Relaxed point defects in Al7Ga5Cu12S24 (P1)

Each is one defect in a periodic cell, named by the atoms that it adds and removes. Nearby atoms may have rearranged, and its site needn't be the most stable one. Unless it was free, the lattice is the bulk crystal's, which may come from another functional.

Ga in place of one S atom (Al14Cu24Ga11S47, charge +1), relaxed in r2SCAN:
96
Lattice="-9.8521 0.0024 -0.0004 1.4703 1.2141 11.4651 1.4673 15.7063 -0.0003" pbc="T T T"
Al -3.55 4.069 0.202
Al -7.723 11.895 0.157
S -3.42 12.96 0.191
S -9.134 5.208 0.341
S -4.212 9.307 0.649
S 0.012 1.455 0.683
Cu -2.14 0.597 0.858
Cu -6.349 8.447 0.866
Ga -1.357 12.626 1.108
Ga -7.05 4.811 1.156
S -6.967 13.732 1.226
S -2.791 5.892 1.279
S -3.536 2.285 1.607
S -7.737 10.138 1.599
Cu -5.622 1.302 1.794
Cu 0.015 9.203 1.81
Cu -4.872 13.196 1.947
Cu -0.688 5.506 2.123
S -0.598 14.481 2.23
S -6.342 6.66 2.306
S -7.033 2.957 2.577
S -1.407 10.845 2.559
Al -9.124 2.072 2.733
Al -3.473 9.95 2.686
S -4.086 15.084 3.001
Cu -4.213 6.232 3.074
Cu 1.536 14.113 3.052
S 0.013 7.41 3.226
S -0.649 3.694 3.527
S -4.872 11.528 3.494
Al -2.732 2.853 3.617
Al -6.978 10.721 3.643
Al -2.049 14.831 3.91
Al -7.755 7.102 4.026
S -3.464 8.163 4.1
S -7.58 16.014 4.131
Cu -6.27 3.965 4.463
S -4.106 4.439 4.518
S 1.488 12.308 4.464
Cu -0.678 11.462 4.649
Ga -5.348 15.653 4.806
S -2.764 1.017 4.965
Ga -1.387 7.846 4.978
S -6.976 8.935 5.057
S -2.082 13.126 5.397
S -7.759 5.32 5.476
Cu -4.19 12.207 5.62
Cu -0.003 4.361 5.666
Cu -0.66 0.673 5.883
Cu -4.857 8.531 5.888
Ga -6.151 1.91 6.081
S -0.672 9.696 6.094
S -5.571 13.878 6.334
S -1.383 6.035 6.407
Al -7.634 13.002 6.489
Al -3.443 5.176 6.569
Cu -3.757 1.391 6.92
Cu 1.475 9.311 6.856
S -4.165 10.417 7.027
S 0.043 2.581 7.07
S -4.844 6.761 7.335
S 0.816 14.593 7.314
Ga -1.291 13.716 7.448
Ga -6.972 5.962 7.547
Al -2.076 10.087 7.825
S -7.652 11.22 7.902
Al -7.708 2.45 7.976
S -3.475 3.367 7.954
S 1.458 7.557 8.318
S -2.723 15.361 8.26
Cu -4.915 14.549 8.426
Cu -0.671 6.674 8.502
Ga -1.359 3.009 8.835
Ga -5.578 10.866 8.771
S -1.306 11.924 8.874
S -6.996 4.252 9.071
S -6.267 16.236 9.223
S -2.08 8.32 9.255
Cu 1.505 15.259 9.43
Cu -4.184 7.42 9.469
Cu -4.875 3.71 9.742
Cu 0.804 11.532 9.701
S -0.685 4.894 9.932
S -4.859 12.741 9.876
S -1.389 1.189 10.22
S -5.594 9.072 10.22
Al -1.993 16.004 10.33
Al -7.659 8.189 10.365
Cu -2.738 12.266 10.641
Cu 1.404 4.51 10.816
S 1.516 13.438 10.813
S -4.169 5.615 10.872
S -4.84 1.904 11.128
S 0.8 9.775 11.158
Ga -1.316 8.924 11.318
Ga -5.494 16.765 11.301

Ga in place of one S atom (Al14Cu24Ga11S47, charge +3), relaxed in r2SCAN:
96
Lattice="-9.8521 0.0024 -0.0004 1.4703 1.2141 11.4651 1.4673 15.7063 -0.0003" pbc="T T T"
Al -3.531 4.086 0.174
Al -7.724 11.896 0.164
S -3.431 13.002 0.236
S -9.117 5.192 0.282
S 0.02 1.461 0.64
S -4.197 9.327 0.649
Cu -2.133 0.617 0.837
Cu -6.334 8.48 0.851
Ga -7.031 4.835 1.116
Ga -1.344 12.634 1.113
S -6.97 13.748 1.242
S -2.779 5.906 1.257
S -3.531 2.296 1.579
S -7.733 10.146 1.604
Cu -5.626 1.324 1.754
Cu 0.017 9.213 1.797
Cu -4.84 13.288 1.989
Cu -0.662 5.523 2.063
S -0.637 14.519 2.233
S -6.329 6.678 2.27
S -7.021 2.98 2.547
S -1.395 10.858 2.556
Al -9.116 2.112 2.684
Al -3.465 9.968 2.688
Cu -4.205 6.254 3.04
Cu 1.482 14.118 3.038
S -4.134 15.192 3.072
S 0.023 7.411 3.195
S -0.641 3.715 3.491
S -4.873 11.562 3.489
Al -2.725 2.878 3.583
Al -6.978 10.73 3.646
Al -2.061 14.852 3.944
Al -7.743 7.111 3.99
S -3.465 8.174 4.09
S -7.642 16.034 4.098
Cu -6.244 3.973 4.437
S -4.086 4.468 4.494
S 1.484 12.325 4.457
Cu -0.673 11.465 4.645
Ga -5.516 15.595 4.84
Ga -1.381 7.859 4.95
S -2.799 1.057 4.972
S -6.973 8.939 5.044
S -7.748 5.311 5.438
S -2.08 13.131 5.4
Cu -0.004 4.391 5.624
Cu -4.18 12.207 5.614
Cu -0.687 0.686 5.867
Cu -4.854 8.552 5.877
Ga -6.029 2.013 5.999
S -0.664 9.705 6.085
S -5.579 13.872 6.341
S -1.367 6.054 6.39
Al -7.667 12.985 6.504
Al -3.43 5.209 6.551
Cu 1.478 9.308 6.846
Cu -3.777 1.415 6.931
S 0.023 2.593 7.02
S -4.162 10.431 7.029
S -4.839 6.779 7.324
S 0.81 14.606 7.299
Ga -6.961 5.976 7.499
Ga -1.295 13.72 7.458
Al -2.066 10.098 7.822
S -3.475 3.391 7.941
S -7.653 11.211 7.91
Al -7.82 2.383 8.002
S 1.462 7.544 8.295
S -2.721 15.372 8.265
Cu -4.895 14.514 8.427
Cu -0.674 6.689 8.488
Ga -1.369 3.022 8.823
Ga -5.574 10.868 8.776
S -1.308 11.944 8.892
S -6.962 4.185 8.972
S -2.075 8.33 9.245
S -6.26 16.196 9.208
Cu -4.18 7.442 9.449
Cu 1.498 15.252 9.411
Cu -4.858 3.74 9.735
Cu 0.808 11.547 9.706
S -0.658 4.896 9.902
S -4.853 12.748 9.887
S -1.372 1.2 10.201
S -5.585 9.081 10.22
Al -7.652 8.205 10.334
Al -1.979 16.023 10.327
Cu 1.464 4.505 10.735
Cu -2.717 12.312 10.665
S -4.15 5.628 10.841
S 1.519 13.454 10.813
S -4.836 1.923 11.111
S 0.813 9.785 11.153
Ga -1.308 8.941 11.304
Ga -5.476 16.764 11.297

Ga in place of one S atom (Al14Cu24Ga11S47, charge -1), relaxed in r2SCAN:
96
Lattice="-9.8521 0.0024 -0.0004 1.4703 1.2141 11.4651 1.4673 15.7063 -0.0003" pbc="T T T"
Al -3.555 4.064 0.189
Al -7.742 11.903 0.172
S -3.45 12.983 0.2
S -9.125 5.206 0.321
S -4.193 9.305 0.637
S 0.015 1.474 0.726
Cu -6.352 8.463 0.848
Cu -2.143 0.612 0.863
Ga -7.046 4.786 1.146
Ga -1.383 12.665 1.114
S -2.762 5.905 1.226
S -6.979 13.714 1.266
S -3.539 2.301 1.612
S -7.745 10.14 1.611
Cu -5.635 1.307 1.834
Cu -0.001 9.203 1.805
Cu -4.852 13.27 1.999
Cu -0.674 5.499 2.114
S -0.633 14.496 2.242
S -6.342 6.675 2.268
S -1.413 10.861 2.549
S -6.999 3.012 2.595
Al -3.473 9.97 2.679
Al -9.064 2.077 2.77
Cu -4.17 6.378 2.957
Cu 1.505 14.116 3.072
S -4.151 15.133 3.108
S 0.023 7.411 3.221
S -0.609 3.698 3.517
S -4.879 11.535 3.484
Al -2.714 2.894 3.621
Al -6.984 10.729 3.654
Al -2.099 14.899 3.919
Al -7.734 7.067 4.017
S -3.448 8.212 4.106
S -7.59 16.002 4.126
S -3.949 4.617 4.385
Cu -6.075 3.856 4.543
S 1.471 12.302 4.478
Cu -0.699 11.471 4.652
S -2.702 1.041 4.931
Ga -1.376 7.823 4.981
S -6.979 8.926 5.042
Ga -5.406 15.747 5.076
S -7.695 5.282 5.414
S -2.092 13.149 5.389
Cu -4.182 12.186 5.605
Cu 0.039 4.361 5.662
Cu -0.63 0.679 5.896
Cu -4.873 8.502 5.891
Ga -6.12 2.085 6.049
S -0.667 9.694 6.088
S -1.358 6.033 6.418
S -5.596 13.777 6.403
Al -3.435 5.148 6.509
Al -7.655 12.972 6.518
Cu -3.752 1.436 6.859
Cu 1.477 9.27 6.853
S -4.171 10.398 7.026
S 0.001 2.575 7.081
S -4.85 6.72 7.315
S 0.797 14.58 7.318
Ga -1.333 13.76 7.445
Ga -6.966 5.834 7.521
Al -2.078 10.091 7.809
Al -7.7 2.231 7.871
S -7.675 11.179 7.921
S -3.472 3.388 7.95
S -2.754 15.408 8.237
S 1.492 7.502 8.295
Cu -0.652 6.66 8.513
Cu -4.929 14.535 8.469
Ga -1.376 3.019 8.814
Ga -5.584 10.862 8.773
S -1.327 11.936 8.86
S -7.055 4.136 9.03
S -2.076 8.319 9.228
S -6.314 16.158 9.329
Cu -4.182 7.396 9.434
Cu 1.438 15.251 9.448
Cu -4.927 3.687 9.725
Cu 0.778 11.537 9.701
S -0.675 4.883 9.946
S -4.869 12.718 9.904
S -1.425 1.202 10.23
S -5.584 9.056 10.207
Al -7.648 8.16 10.335
Al -2.028 16.025 10.316
Cu -2.729 12.278 10.65
Cu 1.433 4.494 10.807
S -4.17 5.601 10.848
S 1.49 13.428 10.83
S 0.819 9.766 11.138
S -4.866 1.906 11.152
Ga -1.297 8.921 11.281
Ga -5.527 16.764 11.352

Ga in place of one S atom (Al14Cu24Ga11S47, charge -3), relaxed in r2SCAN:
96
Lattice="-9.8521 0.0024 -0.0004 1.4703 1.2141 11.4651 1.4673 15.7063 -0.0003" pbc="T T T"
Al -3.538 4.079 0.17
Al -7.73 11.926 0.153
S -3.448 12.977 0.205
S -9.162 5.242 0.276
S -4.194 9.316 0.634
S 0.032 1.49 0.709
Cu -6.356 8.458 0.841
Cu -2.127 0.628 0.858
Ga -7.065 4.751 1.081
Ga -1.386 12.683 1.118
S -2.788 5.93 1.236
S -6.956 13.723 1.241
S -3.534 2.323 1.601
S -7.731 10.161 1.599
Cu -5.641 1.337 1.813
Cu 0.009 9.233 1.794
Cu -4.825 13.315 2.011
Cu -0.682 5.509 2.086
S -0.647 14.506 2.242
S -6.36 6.673 2.251
S -7.012 3.036 2.594
S -1.409 10.87 2.552
Al -3.471 9.983 2.675
Al -9.065 2.082 2.779
Cu -4.192 6.354 2.984
Cu 1.482 14.102 3.012
S -4.13 15.174 3.109
S 0.009 7.433 3.191
S -0.639 3.713 3.494
S -4.862 11.56 3.48
Al -2.748 2.886 3.645
Al -6.969 10.767 3.641
Al -2.098 14.96 3.949
Al -7.742 7.107 3.987
S -3.459 8.219 4.091
S -7.622 15.968 4.055
S -4.064 4.574 4.385
S 1.481 12.321 4.47
Cu -6.295 3.834 4.571
Cu -0.692 11.495 4.653
S -2.639 1.053 4.953
Ga -1.387 7.808 4.967
S -6.973 8.967 5.02
Ga -5.42 15.976 5.106
S -7.778 5.371 5.395
S -2.063 13.174 5.399
Cu 0.001 4.361 5.644
Cu -4.17 12.234 5.612
Cu -0.551 0.704 5.895
Cu -4.875 8.51 5.885
Ga -5.967 2.146 6.095
S -0.672 9.693 6.067
S -1.407 6.03 6.408
S -5.579 13.834 6.376
Al -3.478 5.085 6.499
Al -7.609 13.012 6.507
Cu -3.938 1.341 6.837
Cu 1.485 9.307 6.833
S -4.164 10.415 7.012
S 0.022 2.599 7.08
S -4.866 6.71 7.284
S 0.837 14.6 7.314
Ga -6.99 5.83 7.49
Ga -1.282 13.767 7.469
Al -7.639 2.211 7.719
Al -2.071 10.091 7.797
S -3.44 3.324 7.915
S -7.66 11.203 7.91
S 1.486 7.535 8.264
S -2.692 15.343 8.288
Cu -4.896 14.547 8.447
Cu -0.652 6.668 8.493
Ga -1.368 3.074 8.799
Ga -5.576 10.869 8.766
S -1.308 11.913 8.857
S -7.039 4.135 8.982
S -2.08 8.33 9.218
S -6.291 16.171 9.288
Cu -4.185 7.399 9.392
Cu 1.466 15.286 9.447
Cu -4.897 3.684 9.669
Cu 0.802 11.565 9.698
S -4.862 12.725 9.887
S -0.62 4.926 9.963
S -1.406 1.228 10.229
S -5.592 9.056 10.189
Al -7.673 8.176 10.308
Al -1.99 16.025 10.317
Cu -2.719 12.285 10.634
Cu 1.49 4.486 10.777
S -4.13 5.603 10.784
S 1.498 13.451 10.83
S -4.852 1.911 11.131
S 0.816 9.792 11.128
Ga -1.298 8.927 11.277
Ga -5.522 16.779 11.307

Ga in place of one S atom (Al14Cu24Ga11S47, charge +2, atomic moments summing to 0.8 μB), relaxed in r2SCAN:
96
Lattice="-9.8521 0.0024 -0.0004 1.4703 1.2141 11.4651 1.4673 15.7063 -0.0003" pbc="T T T"
Al -3.544 4.072 0.198
Al -7.725 11.886 0.167
S -3.422 12.981 0.22
S -9.128 5.193 0.323
S 0.016 1.451 0.668
S -4.21 9.31 0.657
Cu -2.136 0.598 0.854
Cu -6.348 8.452 0.864
Ga -7.041 4.816 1.145
Ga -1.345 12.62 1.116
S -6.967 13.735 1.234
S -2.79 5.893 1.279
S -3.532 2.281 1.599
S -7.738 10.136 1.61
Cu -5.623 1.307 1.783
Cu 0.012 9.198 1.809
Cu -4.85 13.238 1.969
Cu -0.68 5.505 2.106
S -0.616 14.49 2.238
S -6.338 6.661 2.299
S -7.027 2.96 2.572
S -1.401 10.846 2.566
Al -9.118 2.082 2.716
Al -3.47 9.954 2.693
Cu 1.516 14.11 3.049
S -4.106 15.128 3.04
Cu -4.216 6.235 3.071
S 0.015 7.403 3.219
S -0.645 3.692 3.515
S -4.877 11.541 3.496
Al -2.729 2.859 3.606
Al -6.984 10.719 3.653
Al -2.051 14.836 3.934
Al -7.753 7.096 4.018
S -3.468 8.164 4.101
S -7.609 16.016 4.124
Cu -6.257 3.96 4.46
S -4.097 4.443 4.515
S 1.483 12.315 4.467
Cu -0.677 11.457 4.655
Ga -5.431 15.618 4.829
S -2.784 1.032 4.975
Ga -1.388 7.845 4.972
S -6.977 8.929 5.056
S -2.082 13.123 5.403
S -7.753 5.306 5.47
Cu -4.186 12.201 5.62
Cu -0.004 4.366 5.652
Cu -0.676 0.676 5.881
Cu -4.859 8.533 5.89
Ga -6.101 1.94 6.047
S -0.671 9.694 6.097
S -5.574 13.871 6.341
S -1.376 6.035 6.404
Al -7.649 12.989 6.502
Al -3.438 5.186 6.568
Cu -3.769 1.398 6.929
Cu 1.473 9.304 6.856
S -4.164 10.418 7.033
S 0.036 2.579 7.052
S -4.844 6.761 7.336
S 0.814 14.594 7.313
Ga -6.97 5.966 7.536
Ga -1.292 13.712 7.456
Al -2.073 10.086 7.831
S -7.655 11.211 7.91
Al -7.755 2.409 7.985
S -3.477 3.371 7.954
S 1.455 7.548 8.314
S -2.719 15.361 8.268
Cu -4.901 14.528 8.43
Cu -0.676 6.676 8.5
Ga -1.366 3.011 8.832
Ga -5.578 10.865 8.778
S -1.311 11.931 8.889
S -6.984 4.212 9.033
S -6.259 16.213 9.22
S -2.081 8.318 9.257
Cu 1.505 15.253 9.426
Cu -4.185 7.423 9.465
Cu -4.869 3.716 9.743
Cu 0.802 11.532 9.707
S -0.678 4.89 9.924
S -4.853 12.743 9.887
S -1.378 1.192 10.215
S -5.593 9.071 10.22
Al -1.982 16.012 10.332
Al -7.658 8.19 10.356
Cu -2.725 12.286 10.664
Cu 1.429 4.505 10.787
S 1.518 13.441 10.815
S -4.161 5.613 10.863
S -4.833 1.908 11.128
S 0.802 9.772 11.16
Ga -1.316 8.926 11.319
Ga -5.48 16.763 11.303

Ga in place of one S atom (Al14Cu24Ga11S47, charge -2, atomic moments summing to 0.5 μB), relaxed in r2SCAN:
96
Lattice="-9.8521 0.0024 -0.0004 1.4703 1.2141 11.4651 1.4673 15.7063 -0.0003" pbc="T T T"
Al -3.55 4.059 0.19
Al -7.738 11.911 0.167
S -3.449 12.974 0.21
S -9.134 5.215 0.311
S -4.194 9.306 0.642
S 0.016 1.477 0.716
Cu -6.355 8.457 0.847
Cu -2.138 0.613 0.869
Ga -7.053 4.773 1.13
Ga -1.385 12.671 1.122
S -2.77 5.908 1.232
S -6.966 13.713 1.257
S -3.537 2.304 1.619
S -7.74 10.145 1.608
Cu -5.638 1.315 1.828
Cu 0.003 9.211 1.803
Cu -4.838 13.29 2.014
Cu -0.677 5.498 2.109
S -0.643 14.495 2.25
S -6.35 6.67 2.264
S -7.013 3.021 2.58
S -1.411 10.861 2.554
Al -3.472 9.97 2.684
Al -9.072 2.073 2.772
Cu -4.178 6.358 2.971
Cu 1.493 14.101 3.042
S -4.141 15.152 3.116
S 0.015 7.418 3.214
S -0.625 3.701 3.514
S -4.871 11.541 3.487
Al -2.731 2.879 3.649
Al -6.978 10.742 3.651
Al -2.099 14.928 3.944
Al -7.74 7.082 4.012
S -3.454 8.206 4.103
S -7.611 15.979 4.088
S -4.003 4.592 4.391
Cu -6.168 3.835 4.55
S 1.474 12.305 4.479
Cu -0.698 11.476 4.659
S -2.67 1.04 4.958
Ga -1.382 7.809 4.982
S -6.976 8.941 5.038
Ga -5.423 15.855 5.102
S -7.732 5.316 5.404
S -2.078 13.155 5.402
Cu -4.178 12.203 5.615
Cu 0.025 4.354 5.663
Cu -0.588 0.684 5.9
Cu -4.874 8.5 5.893
Ga -6.046 2.102 6.089
S -0.67 9.686 6.084
S -1.381 6.024 6.417
S -5.59 13.796 6.4
Al -3.455 5.11 6.512
Al -7.634 12.986 6.519
Cu -3.887 1.404 6.849
Cu 1.478 9.275 6.851
S -4.167 10.399 7.025
S 0.008 2.579 7.089
S -4.856 6.71 7.307
S 0.816 14.584 7.321
Ga -6.976 5.821 7.508
Ga -1.309 13.759 7.466
Al -7.669 2.213 7.801
Al -2.075 10.083 7.81
S -7.67 11.182 7.919
S -3.45 3.366 7.955
S 1.49 7.506 8.29
S -2.718 15.367 8.273
Cu -0.653 6.651 8.509
Cu -4.91 14.539 8.467
Ga -1.373 3.026 8.811
Ga -5.581 10.865 8.771
S -1.319 11.917 8.865
S -7.049 4.132 9.015
S -2.078 8.315 9.23
S -6.305 16.158 9.318
Cu -4.185 7.39 9.423
Cu 1.452 15.257 9.452
Cu -4.919 3.68 9.709
Cu 0.789 11.539 9.704
S -4.866 12.717 9.902
S -0.658 4.887 9.959
S -1.413 1.205 10.237
S -5.585 9.055 10.201
Al -7.653 8.161 10.328
Al -2.009 16.017 10.321
Cu -2.725 12.278 10.648
Cu 1.454 4.49 10.796
S -4.16 5.599 10.837
S 1.49 13.429 10.837
S -4.861 1.899 11.147
S 0.818 9.767 11.138
Ga -1.299 8.919 11.285
Ga -5.527 16.767 11.336

Ga in place of one Cu atom (Al14Cu23Ga11S48, charge +2), relaxed in r2SCAN:
96
Lattice="-9.8521 0.0024 -0.0004 1.4703 1.2141 11.4651 1.4673 15.7063 -0.0003" pbc="T T T"
Al -3.546 4.093 0.239
Al -7.723 11.913 0.165
S -9.107 5.19 0.266
S -3.457 13.017 0.271
S 0.028 1.475 0.641
S -4.191 9.335 0.647
Cu -2.153 0.615 0.845
Cu -6.337 8.492 0.844
Ga -1.371 12.666 1.127
Ga -6.949 4.792 1.17
S -2.77 5.93 1.239
S -6.969 13.769 1.24
S -3.524 2.305 1.606
S -7.723 10.163 1.606
Cu -5.617 1.339 1.808
Cu 0.031 9.237 1.812
Cu -0.676 5.514 2.075
Cu -4.859 13.353 2.064
S -6.331 6.684 2.245
S -0.651 14.539 2.253
S -7.022 2.997 2.568
S -1.388 10.876 2.561
Al -3.458 9.993 2.688
Al -9.099 2.165 2.758
Cu -4.182 6.282 3.025
Cu 1.484 14.124 3.032
S 0.04 7.407 3.182
S -4.142 15.253 3.196
S -0.677 3.727 3.499
S -4.861 11.571 3.498
Al -6.961 10.751 3.648
Al -2.78 2.88 3.665
Al -7.726 7.105 3.99
Al -2.048 14.932 3.996
S -3.461 8.191 4.079
S -7.636 16.05 4.072
S -4.163 4.486 4.455
S 1.497 12.336 4.46
Cu -6.32 3.642 4.669
Cu -0.666 11.491 4.655
Ga -1.38 7.853 4.937
Ga -5.545 15.68 4.945
S -2.771 1.089 5.044
S -6.961 8.942 5.035
S -7.727 5.307 5.396
S -2.067 13.157 5.397
Cu 0.016 4.409 5.616
Cu -4.17 12.242 5.615
Cu -0.656 0.66 5.868
Cu -4.844 8.548 5.882
S -6.302 1.855 6.084
S -0.656 9.697 6.069
S -1.384 6.047 6.381
S -5.572 13.897 6.38
Al -3.445 5.161 6.486
Al -7.643 13.004 6.5
Cu 1.489 9.324 6.831
Cu -4.153 1.448 6.864
S 0.043 2.582 6.986
S -4.147 10.437 7.013
S -4.819 6.761 7.322
S 0.821 14.601 7.308
Ga -6.947 6.004 7.404
Ga -1.298 13.744 7.46
Al -7.739 2.174 7.775
Al -2.053 10.117 7.8
S -3.455 3.381 7.916
S -7.64 11.219 7.907
S 1.464 7.527 8.271
S -2.705 15.368 8.281
Cu -0.67 6.685 8.469
Cu -4.85 14.499 8.477
Ga -1.389 2.901 8.719
Ga -5.554 10.88 8.759
S -6.958 4.085 8.867
S -1.297 11.943 8.884
S -2.064 8.335 9.226
S -6.279 16.157 9.218
Cu -4.163 7.433 9.438
Cu 1.472 15.228 9.432
Cu -4.835 3.694 9.719
Cu 0.816 11.55 9.702
S -0.669 4.865 9.886
S -4.843 12.724 9.908
S -1.375 1.194 10.214
S -5.573 9.07 10.207
Al -7.653 8.258 10.269
Al -1.98 15.989 10.322
Ga 1.491 4.497 10.656
Cu -2.695 12.317 10.669
S -4.136 5.609 10.826
S 1.507 13.448 10.842
S -4.808 1.919 11.141
S 0.824 9.784 11.157
Ga -5.415 16.708 11.237
Ga -1.31 8.967 11.285

Ga in place of one Cu atom (Al14Cu23Ga11S48, charge +1, atomic moments summing to 0.7 μB), relaxed in r2SCAN:
96
Lattice="-9.8521 0.0024 -0.0004 1.4703 1.2141 11.4651 1.4673 15.7063 -0.0003" pbc="T T T"
Al -3.597 4.083 0.198
Al -7.719 11.898 0.168
S -3.448 13.015 0.258
S -9.07 5.326 0.361
S -4.18 9.337 0.647
S 0.021 1.361 0.729
Cu -2.171 0.599 0.845
Cu -6.324 8.486 0.848
Ga -1.37 12.664 1.127
Ga -6.979 4.84 1.187
S -2.772 5.906 1.219
S -6.951 13.729 1.244
S -3.527 2.307 1.598
S -7.724 10.15 1.612
Cu -5.626 1.354 1.802
Cu 0.021 9.231 1.799
Cu -0.692 5.523 2.113
Cu -4.839 13.342 2.058
S -6.285 6.705 2.278
S -0.656 14.521 2.261
S -7.04 3.007 2.558
S -1.386 10.876 2.563
Al -3.453 9.987 2.687
Al -9.097 2.114 2.752
Cu -4.14 6.273 3.032
Cu 1.492 14.116 3.021
S 0.038 7.429 3.201
S -4.147 15.249 3.18
S -0.666 3.705 3.491
S -4.859 11.564 3.495
Al -2.773 2.879 3.653
Al -6.961 10.745 3.651
Al -7.717 7.111 3.989
Al -2.057 14.927 3.99
S -3.445 8.195 4.083
S -7.633 16.017 4.104
S -4.159 4.48 4.456
S 1.499 12.333 4.462
Cu -6.325 3.64 4.654
Cu -0.664 11.488 4.66
Ga -5.545 15.649 4.941
S -2.77 1.079 5.032
Ga -1.371 7.861 4.952
S -6.964 8.947 5.049
S -7.725 5.315 5.386
S -2.063 13.157 5.402
Cu 0.024 4.396 5.608
Cu -4.166 12.243 5.608
Cu -0.657 0.67 5.884
Cu -4.841 8.556 5.874
S -6.314 1.826 6.042
S -0.647 9.705 6.088
S -1.382 6.041 6.36
S -5.574 13.879 6.389
Al -3.448 5.155 6.493
Al -7.646 12.997 6.504
Cu -4.176 1.425 6.834
Cu 1.494 9.298 6.863
S 0.042 2.585 6.999
S -4.145 10.446 7.009
S -4.817 6.771 7.306
S 0.825 14.6 7.313
Ga -6.931 5.953 7.413
Ga -1.298 13.755 7.464
Al -7.716 2.197 7.758
Al -2.057 10.12 7.81
S -3.467 3.345 7.878
S -7.634 11.214 7.912
S 1.487 7.5 8.304
S -2.709 15.37 8.281
Cu -0.682 6.714 8.438
Cu -4.859 14.518 8.48
Ga -1.404 2.948 8.724
S -6.865 4.057 8.755
Ga -5.544 10.886 8.761
S -1.302 11.952 8.88
S -2.073 8.347 9.233
S -6.264 16.185 9.229
Cu -4.174 7.431 9.434
Cu 1.491 15.249 9.432
Cu -4.81 3.691 9.713
Cu 0.813 11.576 9.695
S -0.841 4.909 9.825
S -4.84 12.736 9.903
S -1.376 1.205 10.199
S -5.56 9.094 10.203
Al -7.63 8.257 10.309
Al -1.976 16.006 10.321
Ga 1.467 4.522 10.653
Cu -2.697 12.316 10.667
S -4.197 5.622 10.838
S 1.515 13.462 10.842
S -4.819 1.915 11.137
S 0.821 9.807 11.136
Ga -1.297 8.958 11.288
Ga -5.439 16.718 11.283

Al in place of one S atom (Al15Cu24Ga10S47, charge +1), relaxed in r2SCAN:
96
Lattice="-9.8521 0.0024 -0.0004 1.4703 1.2141 11.4651 1.4673 15.7063 -0.0003" pbc="T T T"
Al -7.727 11.906 0.141
Al -3.552 4.081 0.19
S -3.424 12.971 0.178
S -9.137 5.221 0.33
S -4.208 9.313 0.638
S 0.017 1.469 0.673
Cu -2.135 0.612 0.848
Cu -6.349 8.463 0.854
Ga -7.052 4.826 1.131
Ga -1.357 12.646 1.092
S -6.972 13.743 1.209
S -2.794 5.903 1.269
S -3.54 2.295 1.592
S -7.74 10.152 1.591
Cu -5.625 1.308 1.787
Cu 0.01 9.223 1.799
Cu -4.878 13.203 1.934
Cu -0.689 5.519 2.11
S -0.604 14.498 2.222
S -6.344 6.671 2.292
S -1.411 10.864 2.544
S -7.033 2.974 2.558
Al -9.122 2.077 2.726
Al -3.474 9.96 2.676
Cu 1.535 14.129 3.038
S -4.1 15.088 2.99
Cu -4.22 6.238 3.061
S 0.012 7.424 3.209
S -0.647 3.706 3.51
S -4.874 11.536 3.481
Al -2.725 2.864 3.594
Al -6.982 10.739 3.634
Al -2.066 14.838 3.895
Al -7.758 7.122 4.011
S -3.467 8.168 4.089
S -7.583 16.026 4.125
Cu -6.276 4.013 4.43
S -4.104 4.442 4.514
S 1.483 12.325 4.451
Cu -0.681 11.475 4.636
Ga -5.343 15.692 4.821
S -2.777 1.034 4.95
Ga -1.387 7.855 4.961
S -6.976 8.95 5.045
S -2.086 13.137 5.386
S -7.765 5.344 5.464
Cu -0.002 4.368 5.647
Cu -4.195 12.22 5.607
Cu -0.668 0.699 5.873
Cu -4.858 8.544 5.878
Al -6.013 1.989 6.005
S -0.674 9.705 6.08
S -5.574 13.891 6.325
S -1.377 6.046 6.395
Al -7.632 13.014 6.478
Al -3.435 5.192 6.566
Cu 1.475 9.325 6.845
Cu -3.702 1.397 6.931
S -4.167 10.428 7.017
S 0.056 2.595 7.056
S -4.845 6.77 7.321
S 0.814 14.609 7.296
Ga -1.289 13.729 7.435
Ga -6.972 5.97 7.542
Al -2.076 10.1 7.812
Al -7.669 2.449 7.923
S -3.457 3.381 7.95
S -7.646 11.23 7.896
S 1.457 7.57 8.304
S -2.719 15.371 8.254
Cu -4.919 14.547 8.424
Cu -0.669 6.684 8.491
Ga -1.329 3.018 8.828
Ga -5.572 10.875 8.768
S -1.307 11.937 8.862
S -7.005 4.259 9.056
S -2.082 8.329 9.24
S -6.261 16.251 9.205
Cu 1.51 15.274 9.41
Cu -4.184 7.429 9.452
Cu -4.881 3.72 9.72
Cu 0.803 11.545 9.693
S -0.681 4.907 9.927
S -4.856 12.753 9.866
S -1.384 1.201 10.211
S -5.595 9.076 10.212
Al -1.99 16.018 10.322
Al -7.661 8.2 10.352
Cu -2.732 12.274 10.633
Cu 1.408 4.522 10.808
S 1.514 13.454 10.797
S -4.168 5.623 10.854
S -4.839 1.919 11.115
S 0.801 9.787 11.149
Ga -1.314 8.932 11.303
Ga -5.495 16.774 11.283
